Relaxed structures: P63mc CdS(11-20) on Ibam Ba2ZnAs2(010)

1 cell of CdS(11-20) on 1 of Ba2ZnAs2(010), with [0001] along [001]; the film is strained by −3.2% and −4.3% in the plane and +4.6% along its normal. The learned potential PET-MAD placed the film on the substrate, for up to three pairs of terminations. DFT then relaxed up to 6 Å on each side of the interface, with the rest of the substrate held and the rest of the film rigid, and the same atoms of each slab alone.

The interface (16 As, 16 Ba, 18 Cd, 18 S and 8 Zn atoms), relaxed in r2SCAN+rVV10:
76
Lattice="6.543 0 0 0 6.8807 0 0 0 57.6" pbc="T T F"
Ba 3.272 1.462 6.904
Ba 6.541 5.43 6.902
As 0 2.061 7.353
As 3.267 4.833 7.353
Zn 1.639 3.448 8.799
Zn 4.907 3.45 8.8
As 3.272 2.05 10.184
As 0 4.838 10.186
Ba 0 1.338 10.641
Ba 3.27 5.554 10.643
Ba 3.272 2.097 13.588
Ba 0 4.784 13.588
As 0 1.385 14.011
As 3.272 5.495 14.011
Zn 1.636 0 15.456
Zn 4.907 0 15.456
As 3.272 1.385 16.902
As 0 5.495 16.902
Ba 0 2.097 17.325
Ba 3.272 4.784 17.325
Ba 3.272 1.343 20.306
Ba 0 5.537 20.306
As 0 2.055 20.729
As 3.272 4.826 20.729
Zn 1.636 3.44 22.174
Zn 4.907 3.44 22.174
As 3.272 2.055 23.62
As 0 4.826 23.62
Ba 0 1.343 24.043
Ba 3.272 5.537 24.043
Ba 3.28 2.072 27.013
Ba 0.008 4.782 27.01
As 0.007 1.341 27.422
As 3.279 5.511 27.419
Zn 1.636 6.875 28.897
Zn 4.907 6.853 28.897
As 3.292 1.394 30.284
As 0.021 5.447 30.279
Ba 6.49 2.128 30.717
Ba 3.219 4.713 30.71
Cd 3.144 1.012 33.046
Cd 6.415 5.814 33.044
S 0.659 1.294 33.417
S 3.93 5.529 33.416
S 3.859 2.103 35.283
S 0.586 4.719 35.28
Cd 6.347 2.345 35.516
Cd 3.074 4.477 35.515
Cd 3.148 1.125 37.51
Cd 6.42 5.693 37.51
S 0.626 1.213 37.584
S 3.897 5.605 37.585
S 3.849 2.179 39.712
Cd 6.364 2.243 39.712
S 0.577 4.639 39.712
Cd 3.093 4.575 39.713
Cd 3.093 1.135 41.883
S 0.577 1.198 41.882
S 3.849 5.62 41.882
Cd 6.364 5.683 41.882
S 3.849 2.179 44.052
Cd 6.364 2.243 44.052
S 0.577 4.639 44.052
Cd 3.093 4.575 44.053
Cd 3.075 1.087 46.175
Cd 6.346 5.729 46.174
S 0.554 1.248 46.252
S 3.825 5.569 46.254
S 3.843 2.11 48.346
S 0.572 4.708 48.345
Cd 6.384 2.298 48.47
Cd 3.112 4.518 48.473
Cd 2.74 0.706 50.099
Cd 6.012 6.109 50.1
S 0.478 1.375 50.708
S 3.751 5.442 50.712

The strained slab of P63mc CdS(11-20) alone (18 Cd and 18 S atoms), relaxed in r2SCAN+rVV10:
36
Lattice="6.543 0 0 0 6.8807 0 0 0 30.72" pbc="T T F"
S 0.476 1.373 6.534
S 3.747 5.439 6.531
Cd 2.737 0.702 7.143
Cd 6.009 6.108 7.141
Cd 6.38 2.296 8.772
Cd 3.109 4.516 8.77
S 3.839 2.108 8.896
S 0.568 4.706 8.897
S 0.55 1.245 10.992
S 3.821 5.568 10.991
Cd 3.071 1.085 11.067
Cd 6.342 5.726 11.067
S 3.844 2.177 13.19
Cd 6.359 2.24 13.189
S 0.572 4.637 13.189
Cd 3.087 4.573 13.19
Cd 3.087 1.133 15.36
S 0.572 1.196 15.359
S 3.844 5.618 15.36
Cd 6.359 5.681 15.359
S 3.844 2.177 17.53
Cd 6.359 2.24 17.529
S 0.572 4.637 17.529
Cd 3.087 4.573 17.53
Cd 3.07 1.085 19.652
S 0.549 1.246 19.729
S 3.82 5.567 19.731
Cd 6.341 5.727 19.652
S 3.838 2.108 21.824
S 0.567 4.706 21.823
Cd 6.379 2.296 21.947
Cd 3.107 4.516 21.95
Cd 2.735 0.704 23.577
Cd 6.007 6.107 23.578
S 0.473 1.372 24.186
S 3.746 5.44 24.189
